Fr2RbH3 (I4/mmm)

The starting structure is a guess, made by putting other elements into another crystal's structure, with its cell estimated from like compounds, by learned potentials and a fit to DFT's volumes.

Structure relaxed by r2SCAN in our DFT code. Also run on that structure: the hybrid HSE06 (our DFT code) and the hybrid HSEsol+SOC (our DFT code). Relaxed separately: PBEsol (our DFT code).

Computing times, on virtual CPUs of a shared AMD EPYC server
Method | k-points | One run
r2SCAN (our DFT code) | 6×6×6 | 36 s on 1 CPU
PBEsol (our DFT code) | 6×6×6 | 19 s on 1 CPU
revTPSS (VASP) | 6×6×6 | not given
HSE06 (our DFT code) | 3×3×3 | 28 s on 1 CPU
HSEsol+SOC (our DFT code) | 3×3×3 | 4 min on 2 CPUs
One run is the wall time to compute the 6-atom cell from scratch, at fixed geometry with those k-points, plus any analysis of its bands, orbitals and charges, which differs between methods.

HSEsol is HSE06's screened hybrid on PBEsol in place of PBE.

The crystal is tetragonal (I4/mmm). Its primitive cell in POSCAR format:
Fr2RbH3
1.0
0 -4.5024 0
0 0 -4.5024
9.5018 -2.2512 2.2512
H Rb Fr
3 1 2
Direct
0.5 0.5 0
0.1574 0.8426 0.6852
0.8426 0.1574 0.3148
0 0 0
0.3331 0.6669 0.3338
0.6669 0.3331 0.6662

Fr has 6 H at 3.17 to 3.34 Å; Rb has 6 H at 2.99 to 3.18 Å.

Band gap (eV): r2SCAN gives 2.53, HSE06 gives 3.06, PBEsol gives 1.88, HSEsol+SOC gives 2.86
Formation energy (eV/atom): r2SCAN gives −0.206, PBEsol gives −0.133
Volume per atom (Å³): r2SCAN gives 32.10, PBEsol gives 30.25
Mean static permittivity: r2SCAN gives 10.2, PBEsol gives 11.6
Bulk modulus (GPa): PBEsol gives 10
Harmonic-mean electron mass (m_e): r2SCAN gives 0.446, PBEsol gives 0.411
Harmonic-mean hole mass (m_e): r2SCAN gives 0.70, PBEsol gives 0.58
Mean electronic permittivity: r2SCAN gives 3.03, PBEsol gives 3.56
Shear modulus (GPa): PBEsol gives 8
Debye temperature from elasticity (K): PBEsol gives 134
Highest TO phonon at Γ (cm⁻¹): r2SCAN gives 634, PBEsol gives 629

In r2SCAN the gap is direct; the valence edge is mainly H s.

At 0 K, r2SCAN finds no imaginary vibration at the zone centre.